Relaxed structures from a DFT study of the gas-phase protolysis Ru(C2H5)Cp(CO)2 + CH3OH → Ru(CH3O)Cp(CO)2 + C2H6

They can include metastable forms and fragments. Learned potentials proposed many of the starting structures.

A free molecule (8 C, 8 H, 3 O and 1 Ru atoms, singlet), relaxed in ωB97X-D3(BJ):
20
pbc="F F F"
Ru 0.256 -0.032 -0.145
C -2.04 -0.016 -2.016
H -1.639 0.837 -2.609
H -3.143 0.02 -2.103
H -1.703 -0.947 -2.526
O -1.689 0.034 -0.672
C 1.571 -0.695 1.521
H 2.395 -1.395 1.39
C 1.653 0.717 1.414
H 2.551 1.29 1.186
C 0.342 1.263 1.683
H 0.072 2.317 1.695
C -0.522 0.173 1.966
H -1.597 0.247 2.122
C 0.209 -1.04 1.856
H -0.181 -2.042 2.025
C 0.62 -1.502 -1.256
O 0.906 -2.423 -1.872
C 0.777 1.207 -1.459
O 1.164 1.987 -2.201
